Relaxed structures from a DFT study of AlMe2Cl adsorbed on α-cristobalite SiO2(101) with 4.9 Si-CH3 per nm²

They can include metastable forms and reference structures, such as a clean host or a free molecule. Learned potentials proposed many of the starting structures, and made any amorphous part.

A slab (AlC10ClH38O56Si32), relaxed in r2SCAN+rVV10 with the first 40 atoms held:
138
Lattice="12.8567 0 0 -2.0524 12.6918 0 0 0 30" pbc="T T F"
H 7.08 2.814 5
H 3.353 5.987 5
H -0.375 9.16 5
H 8.755 12.333 5
H 1.73 0.184 5.474
H 10.859 3.357 5.474
H 7.132 6.53 5.474
H 3.405 9.703 5.474
O 5.86 1.102 6.332
O 2.133 4.275 6.332
O 11.262 7.448 6.332
O 7.535 10.621 6.332
Si 6.589 2.542 6.355
Si 2.862 5.715 6.355
Si -0.866 8.888 6.355
Si 8.264 12.061 6.355
Si 2.254 0.294 6.843
O 9.267 0.518 6.773
Si 11.383 3.467 6.843
O 5.539 3.691 6.773
Si 7.656 6.64 6.843
O 1.812 6.864 6.773
Si 3.929 9.813 6.843
O 10.941 10.037 6.773
O 0 2.816 6.898
O 9.129 5.989 6.898
O 5.402 9.162 6.898
O 1.675 12.335 6.898
Si 5.232 0.017 7.345
O 2.383 1.84 7.29
Si 1.505 3.19 7.345
O 11.512 5.013 7.29
Si 10.634 6.363 7.345
O 7.785 8.186 7.29
Si 6.907 9.536 7.345
O 4.058 11.358 7.29
O 7.806 2.577 7.414
O 4.078 5.75 7.414
O 0.351 8.923 7.414
O 9.48 12.096 7.414
Si 5.373 4.894 7.833
Si 1.647 8.068 7.841
Si 10.776 11.235 7.833
Si 9.103 1.717 7.867
O 10.409 2.667 7.866
O 6.679 5.844 7.863
O 2.954 9.02 7.863
O -0.775 12.188 7.864
O 5.246 0.656 8.832
O 1.552 3.816 8.836
O 10.68 7.029 8.82
O 7.016 10.104 8.844
O 5.137 4.292 9.305
O 1.435 7.5 9.331
O 10.54 10.597 9.29
O 8.938 1.175 9.403
Si 1 3.616 10.339
O 9.366 5.369 10.304
Si 10.134 6.789 10.319
Si 6.475 10.006 10.35
Si 4.746 0.487 10.355
O 0.203 2.213 10.392
O 5.607 11.359 10.545
O 1.952 11.758 10.499
O 5.553 8.703 10.559
O 0 4.824 10.714
O -0.153 10.168 10.744
Si -1.63 10.82 10.73
O 3.766 1.687 10.787
O 7.24 3.856 10.811
Si 5.791 4.564 10.752
O 3.539 7.023 10.836
Si 2.075 7.698 10.799
O 9.11 7.962 10.761
Si 9.556 1.415 10.883
O 5.988 6.146 11.038
O -1.487 12.393 11.041
O 10.995 0.729 11.056
O 2.251 9.259 11.206
O 9.63 2.968 11.274
Si 8.709 4.311 11.342
O 6.025 0.564 11.355
Si 12.569 1.035 11.392
O 2.2 3.649 11.424
O 11.34 6.817 11.396
Si 5.02 7.408 11.38
O 7.673 10.02 11.435
Si 1.292 10.563 11.373
Si -0.192 5.983 11.841
O 10.294 10.111 11.836
Si 5.217 12.323 11.773
Si 3.554 2.877 11.883
O 4.804 3.918 11.851
O 1.092 6.983 11.856
Si 8.985 9.149 11.87
O 8.565 0.684 12.046
H 4.058 10.562 12.836
H 7.9 5.954 12.873
C 8.538 5.077 13.002
C 1.102 11.031 13.147
C 0.031 1.408 13.157
C 4.965 7.673 13.204
C 4.851 11.224 13.199
H 0.276 11.738 13.256
H 1.091 1.253 13.353
H -0.23 2.424 13.445
H 9.487 5.4 13.43
H 5.715 10.599 13.42
C -0.377 5.313 13.538
H 4.126 8.312 13.485
C 3.434 2.274 13.621
H 11.672 4.583 13.608
H 5.875 8.127 13.598
C 8.855 8.547 13.601
H 1.998 11.491 13.565
H 3.178 1.217 13.687
H 6.648 2.362 13.651
H 8.064 4.406 13.716
H 4.829 6.707 13.697
H 0.862 10.149 13.746
H 12.324 0.732 13.801
H 0.549 4.824 13.85
H 7.985 7.922 13.789
H 9.744 7.961 13.846
H 8.019 11.526 13.814
Al 8.773 1.018 14.09
H 4.395 2.409 14.117
H 4.515 11.695 14.118
H 2.683 2.836 14.178
H -0.584 6.115 14.249
H 8.817 9.4 14.282
C 6.981 1.715 14.471
Cl 10.141 2.634 14.474
H 6.181 0.995 14.651
C 7.592 12.054 14.672
H 6.945 11.35 15.2
H 8.419 12.299 15.344
H 7.047 2.349 15.361

A slab (AlC10ClH38O56Si32), relaxed in r2SCAN+rVV10 with the first 40 atoms held:
138
Lattice="12.8567 0 0 -2.0524 12.6918 0 0 0 30" pbc="T T F"
H 7.08 2.814 5
H 3.353 5.987 5
H -0.375 9.16 5
H 8.755 12.333 5
H 1.73 0.184 5.474
H 10.859 3.357 5.474
H 7.132 6.53 5.474
H 3.405 9.703 5.474
O 5.86 1.102 6.332
O 2.133 4.275 6.332
O 11.262 7.448 6.332
O 7.535 10.621 6.332
Si 6.589 2.542 6.355
Si 2.862 5.715 6.355
Si -0.866 8.888 6.355
Si 8.264 12.061 6.355
Si 2.254 0.294 6.843
O 9.267 0.518 6.773
Si 11.383 3.467 6.843
O 5.539 3.691 6.773
Si 7.656 6.64 6.843
O 1.812 6.864 6.773
Si 3.929 9.813 6.843
O 10.941 10.037 6.773
O 0 2.816 6.898
O 9.129 5.989 6.898
O 5.402 9.162 6.898
O 1.675 12.335 6.898
Si 5.232 0.017 7.345
O 2.383 1.84 7.29
Si 1.505 3.19 7.345
O 11.512 5.013 7.29
Si 10.634 6.363 7.345
O 7.785 8.186 7.29
Si 6.907 9.536 7.345
O 4.058 11.358 7.29
O 7.806 2.577 7.414
O 4.078 5.75 7.414
O 0.351 8.923 7.414
O 9.48 12.096 7.414
Si 9.103 1.719 7.843
Si 5.375 4.892 7.839
Si 1.648 8.066 7.842
Si 10.777 11.239 7.841
O 10.408 2.672 7.865
O 6.679 5.846 7.866
O 2.955 9.017 7.865
O -0.774 12.191 7.865
O 5.275 0.631 8.842
O 1.547 3.806 8.841
O 10.675 6.976 8.843
O 6.961 10.163 8.836
O 8.891 1.123 9.324
O 5.158 4.285 9.316
O 1.442 7.474 9.327
O 10.559 10.637 9.318
Si 4.745 0.36 10.343
Si 1.017 3.532 10.341
Si 10.148 6.7 10.343
O 5.662 8.46 10.322
Si 6.423 9.887 10.329
O 0.269 2.103 10.366
O 9.398 5.271 10.366
O 1.941 11.625 10.367
O 11.006 0.59 10.82
Si 9.541 1.266 10.795
O 3.719 1.532 10.768
O 7.278 3.758 10.813
Si 5.815 4.436 10.781
O -0.019 4.693 10.769
O 3.55 6.947 10.839
Si 2.08 7.625 10.8
O 9.108 7.857 10.775
O -0.177 10.105 10.803
Si -1.64 10.785 10.785
O 5.384 11.04 10.762
O 9.69 2.816 11.238
O 5.975 5.997 11.191
O 2.236 9.172 11.247
O -1.488 12.336 11.22
Si 12.496 0.975 11.347
Si 8.765 4.147 11.348
Si 5.054 7.327 11.298
O 5.961 0.392 11.412
O 2.233 3.57 11.411
O 11.362 6.735 11.414
O 7.624 9.895 11.414
Si 1.303 10.505 11.354
O 8.575 0.509 11.842
O 4.846 3.707 11.843
O 1.122 6.858 11.844
O 10.246 10.034 11.834
Si 3.549 2.725 11.86
Si -0.18 5.887 11.861
Si 8.95 9.06 11.857
Si 5.22 12.233 11.857
C 12.417 1.544 13.1
C 8.664 4.728 13.097
C 5.051 7.886 13.074
C 1.176 11.093 13.092
H 11.605 2.265 13.215
H 7.846 5.444 13.197
H 0.399 11.858 13.152
H 4.093 8.37 13.292
H 5.857 8.577 13.316
H 0.482 2.024 13.431
H 9.577 5.219 13.434
H 2.103 11.52 13.475
C 3.371 2.088 13.575
C -0.349 5.251 13.579
C 8.774 8.439 13.582
C 5.041 11.578 13.568
H 2.59 1.333 13.655
H 11.671 4.561 13.687
H 5.185 6.969 13.659
H 7.962 7.72 13.688
H 0.892 10.27 13.749
H 4.249 10.833 13.653
H 12.214 0.7 13.764
H 8.459 3.888 13.765
H 4.309 1.632 13.902
H 0.561 4.719 13.865
H 9.699 7.949 13.893
H 5.979 11.113 13.882
H 2.819 5.758 14.162
H 3.133 2.901 14.264
H -0.486 6.075 14.282
H 8.588 9.266 14.271
H 4.82 12.382 14.273
H 4.172 4.955 14.967
C 3.37 5.686 15.106
Al 4.059 7.426 15.627
Cl 2.635 9.005 15.706
H 2.678 5.279 15.85
H 6.547 7.075 16.155
H 6.137 8.793 16.194
C 5.778 7.793 16.451
H 5.707 7.757 17.542

A slab (AlC10ClH38O56Si32), relaxed in r2SCAN+rVV10 with the first 40 atoms held:
138
Lattice="12.8567 0 0 -2.0524 12.6918 0 0 0 30" pbc="T T F"
H 7.08 2.814 5
H 3.353 5.987 5
H -0.375 9.16 5
H 8.755 12.333 5
H 1.73 0.184 5.474
H 10.859 3.357 5.474
H 7.132 6.53 5.474
H 3.405 9.703 5.474
O 5.86 1.102 6.332
O 2.133 4.275 6.332
O 11.262 7.448 6.332
O 7.535 10.621 6.332
Si 6.589 2.542 6.355
Si 2.862 5.715 6.355
Si -0.866 8.888 6.355
Si 8.264 12.061 6.355
Si 2.254 0.294 6.843
O 9.267 0.518 6.773
Si 11.383 3.467 6.843
O 5.539 3.691 6.773
Si 7.656 6.64 6.843
O 1.812 6.864 6.773
Si 3.929 9.813 6.843
O 10.941 10.037 6.773
O 0 2.816 6.898
O 9.129 5.989 6.898
O 5.402 9.162 6.898
O 1.675 12.335 6.898
Si 5.232 0.017 7.345
O 2.383 1.84 7.29
Si 1.505 3.19 7.345
O 11.512 5.013 7.29
Si 10.634 6.363 7.345
O 7.785 8.186 7.29
Si 6.907 9.536 7.345
O 4.058 11.358 7.29
O 7.806 2.577 7.414
O 4.078 5.75 7.414
O 0.351 8.923 7.414
O 9.48 12.096 7.414
Si 5.373 4.895 7.833
Si 1.648 8.068 7.839
Si 10.775 11.235 7.834
Si 9.103 1.716 7.866
O 10.409 2.667 7.867
O 6.68 5.843 7.863
O 2.954 9.021 7.863
O -0.776 12.189 7.864
O 5.247 0.656 8.831
O 1.547 3.821 8.836
O 10.688 7.027 8.821
O 7.015 10.108 8.841
O 5.131 4.297 9.306
O 1.439 7.494 9.327
O 10.541 10.596 9.291
O 8.938 1.165 9.4
Si 1.015 3.605 10.345
O 9.387 5.364 10.307
Si 10.151 6.787 10.323
Si 4.768 0.483 10.36
O 0.234 2.193 10.392
Si 6.499 10.007 10.357
O 1.986 11.75 10.518
O 5.581 8.7 10.57
O 5.635 11.359 10.566
Si 5.8 4.56 10.747
O -0.13 10.166 10.71
Si -1.613 10.804 10.726
O 3.779 1.674 10.798
O 7.251 3.851 10.775
O 0.002 4.792 10.753
O 3.562 7.02 10.812
Si 2.096 7.69 10.788
O 9.124 7.95 10.769
Si 9.566 1.399 10.874
O 11.01 0.725 11.039
O 6.004 6.138 11.048
O -1.475 12.375 11.05
O 2.267 9.248 11.202
O 6.058 0.575 11.342
O 9.641 2.956 11.26
Si 8.715 4.296 11.319
Si 12.583 1.019 11.388
O 2.225 3.647 11.419
O 11.36 6.808 11.398
Si 5.035 7.405 11.381
O 7.709 10.022 11.423
Si 1.305 10.55 11.369
O 1.121 6.965 11.847
O 10.335 10.077 11.837
Si 5.229 12.317 11.794
Si 3.573 2.87 11.887
O 4.83 3.903 11.854
Si -0.171 5.98 11.852
Si 9.005 9.143 11.877
O 8.584 0.686 12.059
H 4.056 10.545 12.813
H 7.897 5.891 12.907
C 8.531 5.008 13.003
C 1.079 10.993 13.144
C 0.029 1.399 13.156
C 4.955 7.666 13.204
C 4.81 11.232 13.21
H 0.276 11.728 13.244
H 1.079 1.2 13.371
H -0.18 2.43 13.432
H 9.471 5.311 13.463
H 4.105 8.297 13.473
H 5.676 10.644 13.511
C 3.441 2.275 13.629
H 10.583 3.021 13.569
C -0.329 5.376 13.581
H 5.852 8.132 13.611
C 8.859 8.526 13.6
H 1.978 11.407 13.601
H 3.224 1.209 13.696
H 8.031 4.308 13.674
H 11.697 4.69 13.734
H 4.82 6.699 13.695
H 0.785 10.109 13.714
H 12.286 0.744 13.791
H 7.977 7.912 13.77
H 9.738 7.926 13.846
H 6.289 1.4 13.862
H 0.591 4.866 13.877
Al 8.886 1.087 14.052
H 4.383 2.45 14.15
H 4.407 11.725 14.09
H 2.657 2.811 14.168
H -0.464 6.225 14.255
H 8.821 9.374 14.285
C 10.132 2.543 14.434
C 7.047 1.445 14.646
Cl 7.778 11.918 14.629
H 9.604 3.317 14.997
H 10.939 2.175 15.07
H 7.015 2.462 15.052
H 6.721 0.78 15.451

A slab (AlC10ClH38O56Si32), relaxed in r2SCAN+rVV10 with the first 40 atoms held:
138
Lattice="12.8567 0 0 -2.0524 12.6918 0 0 0 30" pbc="T T F"
H 7.08 2.814 5
H 3.353 5.987 5
H -0.375 9.16 5
H 8.755 12.333 5
H 1.73 0.184 5.474
H 10.859 3.357 5.474
H 7.132 6.53 5.474
H 3.405 9.703 5.474
O 5.86 1.102 6.332
O 2.133 4.275 6.332
O 11.262 7.448 6.332
O 7.535 10.621 6.332
Si 6.589 2.542 6.355
Si 2.862 5.715 6.355
Si -0.866 8.888 6.355
Si 8.264 12.061 6.355
Si 2.254 0.294 6.843
O 9.267 0.518 6.773
Si 11.383 3.467 6.843
O 5.539 3.691 6.773
Si 7.656 6.64 6.843
O 1.812 6.864 6.773
Si 3.929 9.813 6.843
O 10.941 10.037 6.773
O 0 2.816 6.898
O 9.129 5.989 6.898
O 5.402 9.162 6.898
O 1.675 12.335 6.898
Si 5.232 0.017 7.345
O 2.383 1.84 7.29
Si 1.505 3.19 7.345
O 11.512 5.013 7.29
Si 10.634 6.363 7.345
O 7.785 8.186 7.29
Si 6.907 9.536 7.345
O 4.058 11.358 7.29
O 7.806 2.577 7.414
O 4.078 5.75 7.414
O 0.351 8.923 7.414
O 9.48 12.096 7.414
Si 9.103 1.719 7.841
Si 5.375 4.892 7.843
Si 1.648 8.064 7.839
Si 10.777 11.24 7.84
O 10.408 2.671 7.865
O 6.68 5.846 7.865
O 2.952 9.02 7.866
O -0.772 12.189 7.866
O 5.287 0.634 8.84
O 1.548 3.807 8.842
O 10.676 6.98 8.841
O 6.951 10.149 8.843
O 8.887 1.118 9.32
O 5.166 4.293 9.323
O 1.437 7.452 9.313
O 10.559 10.651 9.324
Si 4.759 0.365 10.338
Si 1.023 3.529 10.343
Si 10.155 6.702 10.344
Si 6.43 9.873 10.346
O 0.285 2.094 10.358
O 9.404 5.274 10.363
O 5.68 8.445 10.372
O 1.951 11.629 10.358
O 11.013 0.586 10.797
Si 9.548 1.266 10.784
O 3.719 1.521 10.761
O 7.286 3.757 10.814
Si 5.823 4.438 10.791
O -0.012 4.684 10.784
O 3.564 6.926 10.805
Si 2.097 7.596 10.777
O 9.12 7.861 10.78
O -0.174 10.113 10.794
Si -1.642 10.793 10.79
O 5.393 11.033 10.778
O 9.702 2.816 11.22
O 5.977 5.987 11.229
O 2.251 9.158 11.189
Si 12.494 0.981 11.344
Si 8.775 4.147 11.345
Si 5.047 7.316 11.349
Si 1.321 10.479 11.298
O -1.485 12.337 11.251
O 5.966 0.386 11.416
O 2.241 3.561 11.412
O 11.374 6.736 11.408
O 7.647 9.909 11.413
O 8.586 0.514 11.839
O 4.857 3.683 11.842
O 1.133 6.859 11.834
O 10.264 10.029 11.843
Si 3.556 2.715 11.853
Si -0.171 5.89 11.867
Si 8.96 9.059 11.866
Si 5.234 12.235 11.86
C 12.365 1.583 13.079
H 11.631 2.39 13.12
C 8.689 4.718 13.097
C 4.949 7.882 13.102
C 1.234 10.983 13.084
H 7.858 5.417 13.213
H 4.12 8.582 13.219
H 0.409 11.686 13.221
H 9.598 5.225 13.422
H 5.859 8.382 13.435
H 0.449 1.966 13.476
H 2.158 11.422 13.458
H 2.575 1.318 13.634
C 3.383 2.046 13.561
C -0.341 5.279 13.592
C 8.796 8.443 13.592
H 1.039 10.032 13.603
C 5.055 11.608 13.583
H 12.017 0.78 13.733
H 11.696 4.571 13.709
H 8.005 7.702 13.699
H 4.273 10.854 13.671
H 8.511 3.872 13.765
H 4.762 7.034 13.765
H 4.312 1.549 13.852
H 0.581 4.779 13.897
H 9.735 7.983 13.908
H 5.992 11.152 13.908
H 3.19 2.844 14.281
H -0.505 6.116 14.274
H 8.587 9.27 14.275
H 4.823 12.424 14.272
H 10.996 11.001 14.416
C -1.427 11.385 15.345
H -1.405 12.476 15.282
Cl 0.424 8.505 15.738
Al 0.333 10.637 15.679
H 1.921 12.613 16.017
H 2.808 11.088 16.154
H 10.739 11.119 16.151
C 1.867 11.588 16.395
H 1.814 11.652 17.486

A slab (AlC10ClH38O56Si32), relaxed in r2SCAN+rVV10 with the first 40 atoms held:
138
Lattice="12.8567 0 0 -2.0524 12.6918 0 0 0 30" pbc="T T F"
H 7.08 2.814 5
H 3.353 5.987 5
H -0.375 9.16 5
H 8.755 12.333 5
H 1.73 0.184 5.474
H 10.859 3.357 5.474
H 7.132 6.53 5.474
H 3.405 9.703 5.474
O 5.86 1.102 6.332
O 2.133 4.275 6.332
O 11.262 7.448 6.332
O 7.535 10.621 6.332
Si 6.589 2.542 6.355
Si 2.862 5.715 6.355
Si -0.866 8.888 6.355
Si 8.264 12.061 6.355
Si 2.254 0.294 6.843
O 9.267 0.518 6.773
Si 11.383 3.467 6.843
O 5.539 3.691 6.773
Si 7.656 6.64 6.843
O 1.812 6.864 6.773
Si 3.929 9.813 6.843
O 10.941 10.037 6.773
O 0 2.816 6.898
O 9.129 5.989 6.898
O 5.402 9.162 6.898
O 1.675 12.335 6.898
Si 5.232 0.017 7.345
O 2.383 1.84 7.29
Si 1.505 3.19 7.345
O 11.512 5.013 7.29
Si 10.634 6.363 7.345
O 7.785 8.186 7.29
Si 6.907 9.536 7.345
O 4.058 11.358 7.29
O 7.806 2.577 7.414
O 4.078 5.75 7.414
O 0.351 8.923 7.414
O 9.48 12.096 7.414
Si 9.103 1.719 7.843
Si 5.375 4.892 7.839
Si 1.648 8.067 7.84
Si 10.777 11.239 7.841
O 10.408 2.672 7.865
O 6.679 5.847 7.866
O 2.955 9.017 7.866
O -0.774 12.19 7.865
O 5.275 0.634 8.842
O 1.547 3.807 8.841
O 10.678 6.977 8.843
O 6.961 10.153 8.84
O 8.893 1.119 9.323
O 5.164 4.28 9.313
O 1.432 7.477 9.324
O 10.562 10.638 9.32
Si 4.751 0.356 10.344
Si 1.025 3.528 10.343
Si 10.156 6.699 10.345
Si 6.433 9.884 10.339
O 0.275 2.099 10.362
O 9.405 5.272 10.368
O 5.675 8.458 10.359
O 1.96 11.613 10.36
O 11.014 0.585 10.815
Si 9.55 1.265 10.791
O 3.715 1.512 10.784
O 7.29 3.753 10.806
Si 5.824 4.425 10.778
O -0.011 4.686 10.78
O 3.553 6.94 10.802
Si 2.084 7.62 10.791
O 9.119 7.859 10.778
O -0.168 10.106 10.797
Si -1.634 10.785 10.784
O 5.395 11.042 10.762
O 9.704 2.815 11.229
O 5.978 5.986 11.189
O -1.48 12.335 11.222
Si 12.502 0.974 11.345
Si 8.774 4.144 11.348
Si 5.049 7.307 11.302
O 2.241 9.164 11.252
Si 1.312 10.499 11.345
O 5.969 0.39 11.411
O 2.243 3.562 11.409
O 11.372 6.733 11.413
O 7.64 9.904 11.416
O 8.584 0.512 11.843
O 4.859 3.688 11.834
O 1.132 6.855 11.842
O 10.261 10.031 11.838
Si 3.556 2.717 11.867
Si -0.171 5.885 11.865
Si 8.961 9.061 11.86
Si 5.231 12.236 11.853
C 12.417 1.547 13.096
C 8.679 4.711 13.1
C 4.969 7.815 13.087
C 1.184 11.099 13.082
H 0.453 11.909 13.124
H 11.587 2.247 13.212
H 7.851 5.413 13.217
H 4.122 8.491 13.23
H 0.47 2.054 13.42
H 9.59 5.211 13.432
H 5.881 8.29 13.448
H 2.126 11.477 13.48
C 3.388 2.107 13.592
C -0.334 5.271 13.592
H 4.817 6.862 13.616
C 8.784 8.436 13.583
H 4.255 10.832 13.632
C 5.057 11.567 13.561
H 2.567 1.4 13.711
H 11.73 4.531 13.703
H 8.003 7.682 13.674
H 0.831 10.296 13.731
H 12.239 0.703 13.766
H 8.491 3.865 13.764
H 4.31 1.607 13.896
H 0.605 4.81 13.908
H 9.723 7.98 13.906
H 5.989 11.08 13.857
H 3.226 2.945 14.274
H -0.54 6.099 14.274
H 8.556 9.253 14.271
H 4.854 12.364 14.28
H 1.854 7.763 14.389
C 2.264 8.149 15.327
H 2.252 9.241 15.278
Cl 4.197 5.328 15.745
Al 4.044 7.456 15.675
H 5.567 9.48 16.039
H 1.573 7.851 16.121
H 6.501 7.981 16.157
C 5.544 8.449 16.402
H 5.488 8.496 17.494
